Relaxed structures: P63/mmc NiSb(0001) on Fm-3m ThO2(111)

1 cell of NiSb(0001) on 1 of ThO2(111), with [1-210] along [10-1]; the film is strained by +1.0% and +1.0% in the plane and −0.8% along its normal. The learned potential PET-MAD placed the film on the substrate, for up to three pairs of terminations. DFT then relaxed up to 6 Å on each side of the interface, with the rest of the substrate held and the rest of the film rigid, and the same atoms of each slab alone.

The interface (5 Ni, 12 O, 5 Sb and 6 Th atoms), relaxed in r2SCAN+rVV10:
28
Lattice="3.9524 0 0 -1.9762 3.4229 0 0 0 44.8" pbc="T T F"
O 3.948 0.001 7.174
Th 1.973 1.14 7.909
O -0.001 2.284 8.75
O 1.976 1.141 10.26
Th -0.002 2.282 11.078
O 0 0 11.895
O 0 2.282 13.509
Th 0 0 14.315
O 1.976 1.141 15.122
O 0 0 16.736
Th 1.976 1.141 17.543
O 0 2.282 18.349
O 1.977 1.141 19.964
Th 0.001 2.281 20.771
O -1.975 3.422 21.588
O 0.001 2.281 23.152
Th -1.975 3.422 23.972
O 1.977 1.14 24.638
Ni 1.99 1.131 26.51
Sb -1.96 3.412 27.599
Ni 1.99 1.13 28.936
Sb 0.008 2.275 30.163
Ni 1.988 1.131 31.44
Sb -1.964 3.413 32.706
Ni 1.989 1.131 33.938
Sb 0.013 2.275 35.283
Ni 1.991 1.132 36.461
Sb -1.962 3.412 37.653

The strained slab of P63/mmc NiSb(0001) alone (5 Ni and 5 Sb atoms), relaxed in r2SCAN+rVV10:
10
Lattice="3.9524 0 0 -1.9762 3.4229 0 0 0 25.6" pbc="T T F"
Ni 2.011 1.114 7.21
Sb -1.943 3.397 8.135
Ni 1.981 1.131 9.653
Sb 0.007 2.271 10.828
Ni 1.989 1.126 12.127
Sb -1.964 3.408 13.392
Ni 1.99 1.126 14.624
Sb 0.013 2.27 15.969
Ni 1.991 1.127 17.148
Sb -1.961 3.407 18.339

The interface (5 Ni, 12 O, 5 Sb and 6 Th atoms), relaxed in r2SCAN+rVV10:
28
Lattice="3.9524 0 0 -1.9762 3.4229 0 0 0 44.8" pbc="T T F"
O 3.948 0.001 6.703
Th 1.973 1.14 7.439
O -0.001 2.284 8.279
O 1.976 1.141 9.79
Th -0.002 2.282 10.608
O 0 0 11.424
O 0 2.282 13.038
Th 0 0 13.845
O 1.976 1.141 14.652
O 0 0 16.265
Th 1.976 1.141 17.072
O 0 2.282 17.879
O 1.976 1.141 19.494
Th 0 2.282 20.3
O 0 0 21.12
O 0.001 2.282 22.679
Th 0.001 0 23.497
O 1.977 1.141 24.265
Sb 0.019 0.001 27.062
Ni 0.02 2.282 28.327
Sb 2 1.139 29.467
Ni 0.014 2.285 30.868
Sb 0.008 0.007 32.093
Ni 0.008 2.289 33.358
Sb 1.986 1.149 34.629
Ni 0.01 2.29 35.835
Sb 0.005 0.004 37.299
Ni 0.005 2.284 38.224

The strained slab of P63/mmc NiSb(0001) alone (5 Ni and 5 Sb atoms), relaxed in r2SCAN+rVV10:
10
Lattice="3.9524 0 0 -1.9762 3.4229 0 0 0 25.6" pbc="T T F"
Sb -1.949 3.418 7.164
Ni 0.03 2.276 8.441
Sb 2.011 1.132 9.569
Ni 0.027 2.277 10.982
Sb 0.019 0 12.207
Ni 0.019 2.282 13.472
Sb 1.997 1.142 14.743
Ni 0.021 2.283 15.949
Sb -1.961 3.42 17.413
Ni 0.015 2.277 18.338
